Relaxed structures: amorphous Si67Al22Sr11 oxide

A learned potential made each cell by melting and quenching, and set its density. DFT then relaxed only the atoms.

A cell of the glass (Al6O50Si19Sr3), relaxed in r2SCAN:
78
Lattice="10.4499 0 0 0 10.4499 0 0 0 10.4499" pbc="T T T"
Si 8.957 4.513 0.025
O 7.459 4.211 0.684
Si 1.133 5.321 0.847
O 6.969 0.216 1.045
O 6.939 6.757 1.048
O 10.085 4.747 1.163
O 4.96 4.874 1.15
O 2.078 0.955 1.329
O 1.313 6.847 1.358
Si 1.662 9.808 1.374
Si 6.496 5.275 1.517
O 2.237 4.475 1.711
O 0.232 9.701 2.148
Si 3.713 4.847 2.246
O 2.64 8.884 2.322
Si 7.114 0.77 2.605
O 6.599 2.292 2.634
Si 2.234 7.332 2.592
O 3.569 6.4 2.793
O 8.697 0.681 2.974
O 6.672 5.194 3.113
O 4.184 3.743 3.275
Si 9.767 10.033 3.397
O 6.3 10.332 3.668
Al 6.849 3.577 3.81
O 1.24 7.127 3.864
O 9.052 8.674 4.085
O 8.415 3.485 4.495
Sr 6.931 7.312 4.744
Al 3.964 2.944 4.768
O 0.064 10.362 4.87
Al 5.551 0.331 5.186
O 4.079 1.26 5.187
O 2.315 3.339 5.221
O 5.719 3.405 5.271
Si 1.584 7.246 5.428
O 2.928 8.143 5.417
Si 9.718 9.045 5.58
O 8.428 5.89 5.699
Si 8.787 4.347 5.818
O 5.287 9.221 5.897
O 1.84 5.84 6.143
O 6.817 1.225 6.239
O 10.359 4.016 6.197
O 0.369 8.045 6.173
Si 1.499 4.258 6.289
Si 3.99 8.544 6.572
O 8.524 9.397 6.565
Sr 1.93 1.151 6.663
Si 6.413 2.842 6.698
O 7.806 3.617 6.973
O 4.561 7.171 7.195
Al 8.022 0.434 7.34
O 3.131 9.472 7.593
O 2.099 3.634 7.651
O 9.542 1.246 7.762
O 5.404 2.789 7.883
Si 4.804 6.788 8.774
O 7.164 0.28 8.878
O 6.437 6.849 8.927
O 4.196 5.336 8.984
Al 2.79 4.338 9.092
Si 9.926 1.692 9.271
O 1.109 1.587 9.355
Al 3.182 9.323 9.372
O 9.341 3.179 9.627
O 3.643 0.554 9.72
O 8.745 5.954 9.726
O 4.185 7.962 9.685
O 1.434 5.193 9.751
Si 7.588 7.076 10.021
Sr 5.602 2.324 10.132
O 8.144 8.599 10.137
O 3.18 2.973 10.18
Si 7.904 10.203 10.218
O 9.299 0.597 10.318
Si 2.475 1.535 10.294
O 1.7 9.287 10.311

A cell of the glass (Al6O50Si19Sr3), relaxed in r2SCAN:
78
Lattice="10.4499 0 0 0 10.4499 0 0 0 10.4499" pbc="T T T"
O 8.216 1.582 0.093
O 4.599 5.381 0.243
O 7.316 9.55 0.229
O 8.592 4.129 0.442
Si 7.307 7.956 0.448
Sr 3.587 9.687 0.53
Si 7.021 0.633 0.585
Al 1.322 1.999 0.554
O 0.429 0.489 0.672
O 1.096 8.435 0.96
O 2.22 5.895 1.105
O 0.538 3.383 1.174
Si 9.768 4.308 1.573
O 2.656 1.641 1.685
Si 3.737 5.461 1.664
O 10.12 5.876 1.741
Al 1.037 6.94 1.958
O 7.901 7.767 1.997
O 6.816 0.664 2.212
O 3.623 4.03 2.445
O 4.296 6.644 2.615
Si 3.291 2.48 2.919
O 9.254 3.726 3.075
O 4.684 1.706 3.216
O 4.965 9.447 3.154
Si 5.664 0.459 3.399
O 1.601 7.148 3.602
Si 8.073 7.403 3.598
Al 4.961 7.76 3.812
O 8.758 6.034 4.066
O 6.598 7.236 4.121
O 2.432 2.384 4.311
Si 9.57 4.656 4.379
Sr 9.393 0.594 4.473
O 0.73 4.848 4.491
O 8.916 8.489 4.627
O 6.404 0.6 4.846
Si 1.434 6.249 4.94
O 4.67 7.527 5.527
O 6.085 3.198 5.733
O 8.941 4.207 5.798
O 0.301 2.128 5.857
Si 1.95 2.067 5.862
O 2.717 6.004 5.91
O 0.31 6.941 5.871
Sr 6.558 5.423 6.03
Si 6.576 1.743 6.083
Si 9.785 8.173 6.083
O 8.202 1.604 6.274
O 2.389 0.612 6.388
O 0.147 9.521 6.412
Si 3.652 7.128 6.693
Al 9.396 2.801 6.787
O 2.468 3.185 6.907
O 2.733 8.316 7.169
Al 1.751 9.737 7.319
O 8.888 7.696 7.382
O 5.92 1.231 7.52
O 4.704 6.502 7.956
O 9.344 3.037 8.507
Si 2.716 3.327 8.515
O 4.285 2.934 8.782
Si 5.637 2.118 8.857
O 2.45 4.861 8.895
Si 9.454 7.59 8.948
O 6.816 3.217 9.109
O 0.319 6.703 9.145
O 1.733 9.81 9.136
O 1.876 2.289 9.394
O 9.732 9.096 9.488
Si 4.628 6.66 9.644
Si 8.317 3.02 9.739
Al 1.885 6.234 9.738
O 3.232 7.449 9.809
O 8.198 7.098 9.861
O 5.652 1.068 10.186
Si 0.597 9.579 10.298
O 5.766 7.614 10.394

A cell of the glass (Al6O50Si19Sr3), relaxed in r2SCAN:
78
Lattice="10.4499 0 0 0 10.4499 0 0 0 10.4499" pbc="T T T"
Si 8.541 6.058 0.036
O 6.912 2.782 0.101
Si 6.373 4.25 0.304
O 2.247 5.361 0.292
Si 9.905 10.421 0.336
Si 7.418 1.255 0.374
Sr 0.461 3.221 0.728
O 8.675 9.527 0.871
O 7.951 7.148 1.035
O 9.231 4.991 1.059
O 0.549 0.46 1.414
O 6.601 4.676 1.938
O 7.353 1.056 2.016
Al 2.508 5.948 1.955
Si 8.282 8.419 1.994
O 4.246 6.082 2.136
Al 8.43 4.654 2.61
O 1.729 7.298 2.571
O 1.939 4.422 2.66
O 8.829 3.006 2.793
Si 5.21 5.091 2.905
O 9.571 8.312 2.913
O 6.97 8.551 2.918
O 2.134 1.897 2.952
O 4.45 3.641 3.057
Al 0.837 0.687 3.152
Si 8.259 1.588 3.314
Si 2.846 3.301 3.366
Al 0.64 7.98 3.632
O 9.597 0.738 3.702
O 8.948 5.484 4.001
O 5.931 5.862 4.132
O 1.288 9.62 4.242
Al 6.482 7.58 4.261
O 7.391 1.577 4.705
O 2.862 3.464 4.979
Si 9.199 6.462 5.241
O 0.092 7.344 5.176
O 7.881 7.415 5.348
O 1.493 1.231 5.481
O 5.455 8.259 5.461
Si 1.905 10.138 5.7
O 3.461 9.885 5.886
Sr 8.978 9.735 5.972
Si 1.972 2.705 6.053
Si 7.302 2.101 6.309
O 0.649 3.477 6.436
O 6.78 3.578 6.455
Si 4.438 8.764 6.559
O 9.144 5.753 6.741
O 8.821 1.851 6.907
Sr 6.383 5.737 6.885
O 3.49 7.439 6.874
O 6.401 0.991 7.117
O 1.133 9.611 7.066
O 2.938 2.338 7.312
Al 10.051 2.804 7.662
O 1.115 6.184 7.717
O 5.137 9.323 7.911
O 7.798 9.318 7.897
Si 10.069 5.681 8.086
Si 2.559 6.821 8.056
Si 6.536 10.207 8.21
O 3.496 5.543 8.533
O 0.691 1.913 8.73
Si 2.296 1.873 8.716
O 9.885 4.207 8.713
Si 1.562 9.55 8.703
O 2.626 0.306 9.027
O 2.264 8.117 9.008
O 9.448 6.626 9.278
O 0.206 9.686 9.553
O 6.55 0.35 9.782
O 2.78 3.033 9.771
O 7.206 5.31 9.835
Si 3.331 4.592 9.861
O 9.022 1.318 10.38
O 4.829 4.392 10.416

A cell of the glass (Al6O50Si19Sr3), relaxed in r2SCAN:
78
Lattice="10.4499 0 0 0 10.4499 0 0 0 10.4499" pbc="T T T"
O 6.196 4.957 0.121
Sr 0.491 1.618 0.377
O 1.088 4.992 0.379
Si 6.319 6.521 0.507
O 3.026 9.034 0.461
O 4.819 7.163 0.592
Si 8.134 0.563 1.526
O 6.928 1.675 1.545
Al 2.204 4.452 1.577
O 2.124 2.744 1.772
O 7.608 9.514 1.806
O 7.03 6.844 1.936
O 0.929 8.951 1.981
Si 2.544 9.332 2.006
O 3.33 5.551 2.087
O 2.659 0.481 2.218
O 9.418 1.092 2.319
O 4.65 2.285 2.605
Si 7.598 8.143 2.716
Si 6.202 2.108 2.928
Si 3.086 1.966 3.014
O 9.155 7.847 3.075
O 3.255 8.358 3.097
Si 0.287 8.051 3.195
Al 2.843 6.645 3.291
O 1.079 6.669 3.356
O 6.973 3.429 3.6
O 2.736 3.43 3.945
O 6.604 0.956 3.972
O 6.702 8.453 4.017
O 3.225 1.11 4.496
O 0.567 8.998 4.516
Sr 9.23 1.877 4.618
O 3.42 5.891 4.828
Al 6.55 9.943 4.877
Si 3.51 4.273 5.076
Si 6.669 3.906 5.151
O 5.066 3.829 5.287
O 7.148 5.433 5.501
Si 3.688 0.415 5.843
O 5.042 9.964 5.786
O 8.073 10.123 5.751
Si 1.025 9.267 6.008
O 7.495 2.897 6.115
O 2.582 9.655 6.195
Sr 4.193 7.646 6.339
O 0.087 0.065 6.509
O 2.882 3.933 6.535
O 10.042 3.286 6.7
Si 7.458 6.035 6.994
O 0.772 7.976 6.968
Si 9.014 10.194 7.016
O 3.737 1.448 7.091
O 9.018 6.466 7.129
O 6.494 7.326 7.226
Si 3.296 2.89 7.715
Al 8.417 3.098 7.701
O 8.622 1.072 7.871
Si 9.935 7.544 7.899
Si 0.469 3.568 8.046
O 7.263 4.726 7.997
O 9.046 8.92 8.008
O 1.032 5.09 8.203
O 1.807 2.635 8.44
O 4.443 3.518 8.65
O 4.512 8.312 8.738
Al 6.301 8.392 8.703
O 6.588 10.123 8.79
O 7.025 2.442 9.01
Si 7.528 0.898 9.127
O 9.72 3.203 9.094
Al 6.063 3.949 9.183
O 10.448 7.09 9.36
O 2.603 6.77 9.54
Si 1.191 5.975 9.56
O 7.1 7.38 9.833
Si 3.725 7.824 10.08
O 8.538 0.624 10.371

A cell of the glass (Al6O51Si19Sr4), relaxed in r2SCAN:
80
Lattice="10.567 0 0 0 10.567 0 0 0 10.567" pbc="T T T"
O 6.163 5.401 0.187
Al 6.87 6.99 0.379
O 2.596 7.731 0.38
O 3.609 5.361 0.514
Si 1.381 8.716 0.745
O 5.276 0.369 0.834
O 4.78 3.123 0.865
O 5.787 8.267 0.993
Si 5.036 4.708 1.052
Si 0.865 1.075 1.151
O 7.769 9.987 1.281
O 1.717 10.203 1.427
O 9.881 0.777 1.543
Si 6.129 9.733 1.484
O 7.999 6.723 1.661
O 0.466 7.841 1.754
O 1.6 2.235 2.073
O 0.541 5.123 2.197
Si 8.787 0.007 2.476
O 5.149 4.995 2.629
Si 0.352 6.592 2.819
Al 0.989 3.649 3.085
Si 8.064 6.2 3.141
O 5.792 9.996 3.129
Sr 3.419 0.728 3.194
O 7.802 1.103 3.193
O 8.187 4.578 3.315
O 9.364 9.587 3.519
O 9.524 6.78 3.684
O 10.191 2.956 3.907
O 6.716 6.555 4.045
O 1.457 6.819 4.044
Si 6.616 0.476 4.078
O 2.257 4.264 4.138
Si 5.382 5.613 4.089
O 5.575 1.718 4.441
Si 8.933 3.738 4.488
O 3.997 6.289 4.581
O 1.968 10.169 4.695
Si 2.479 5.729 4.775
O 5.585 4.356 5.116
O 7.78 2.84 5.231
Sr 10.494 8.759 5.296
Si 6.183 2.92 5.407
O 7.079 10.356 5.448
O 9.438 4.75 5.655
Si 2.633 10.181 6.149
O 3.451 0.996 6.411
O 2.13 5.715 6.379
O 3.573 8.888 6.395
O 5.875 2.508 6.979
O 8.454 6.641 7.122
Si 7.246 10.408 7.056
Si 9.099 5.153 7.181
O 1.286 10.121 7.231
O 6.056 7.847 7.286
O 8.132 1.12 7.529
Al 4.651 1.247 7.62
O 8.227 9.191 7.562
Si 1.371 6.093 7.752
O 1.172 7.697 7.799
O 5.762 10.422 7.764
O 8.194 4.075 7.924
O 10.555 5.288 7.905
Si 7.502 7.701 7.918
Al 4.501 8.483 7.863
Al 7.357 2.602 8.129
Si 1.671 9.129 8.481
O 3.196 9.393 8.853
O 4.32 7.083 8.99
O 4.218 1.896 9.144
O 2.162 5.674 9.118
O 7.641 7.564 9.499
Sr 9.065 0.255 9.702
O 7.003 2.042 9.726
O 0.697 9.168 9.856
Sr 2.452 3.276 10.024
Si 3.266 6.56 10.03
O 0.804 1.517 10.198
Al 5.43 1.823 10.431

A cell of the glass (Al6O50Si19Sr3), relaxed in r2SCAN:
78
Lattice="10.4499 0 0 0 10.4499 0 0 0 10.4499" pbc="T T T"
Si 3.952 1.728 0.044
O 0.588 0.018 0.101
Si 5.821 3.983 0.364
Sr 2.609 5.928 0.523
Sr 7.881 0.533 0.609
O 4.516 3.056 0.788
Sr 8.746 6.033 0.77
O 2.785 1.204 1.043
O 1.061 8.1 1.061
Si 1.304 0.685 1.376
O 6.558 4.725 1.593
O 0.245 1.814 1.822
O 6.744 9.279 2.176
O 1.42 10.098 2.633
O 10.001 4.079 2.668
O 10.448 6.62 2.834
Al 0.46 8.347 2.762
O 2.044 5.056 3.039
O 9.181 8.797 2.964
Si 10.124 2.52 3.163
O 7.364 6.699 3.151
Al 6.389 5.115 3.304
Si 7.662 8.296 3.267
O 8.668 1.882 3.43
Si 0.435 5.225 3.414
O 4.34 9.626 3.435
Si 5.902 9.938 3.486
O 6.222 1.087 3.577
O 4.659 5.326 3.574
Al 2.706 9.927 3.893
O 6.899 3.659 4.209
Si 3.247 4.964 4.21
O 1.789 8.36 4.215
Si 7.287 2.105 4.337
O 0.673 2.392 4.415
O 6.826 9.018 4.512
O 3.099 3.454 4.758
O 2.652 0.812 4.948
O 0.118 5.012 4.976
Si 2.09 2.27 5.251
O 2.781 6.103 5.292
Si 1.972 7.468 5.598
O 7.55 1.467 5.814
O 8.465 6.157 6.196
O 0.49 7.22 6.196
Si 10.051 5.853 6.26
O 2.812 8.364 6.642
O 1.876 2.474 6.85
Si 7.53 0.609 7.215
O 5.853 6.223 7.165
O 8.217 9.594 7.258
Si 7.396 5.854 7.434
O 3.779 4.18 7.599
O 0.009 5.012 7.56
O 5.935 0.449 7.667
O 7.479 4.291 7.762
Si 2.704 3.124 8.09
Al 4.64 5.548 8.214
Si 2.985 8.244 8.257
O 8.238 1.48 8.399
O 3.406 6.755 8.706
O 7.956 6.799 8.657
Al 8.127 8.544 8.654
O 4.121 9.277 8.735
Al 8.037 3.136 8.876
O 3.387 1.952 9.003
O 1.566 8.603 8.957
Si 5.472 10.101 9.002
Si 0.252 4.622 9.115
O 1.673 3.81 9.17
O 6.755 9.271 9.545
O 9.455 3.768 9.675
O 5.196 5.117 9.847
O 9.416 8.654 9.875
O 0.432 5.855 10.11
O 6.91 2.945 10.215
Si 0.54 8.861 10.178
O 5.152 0.629 10.308
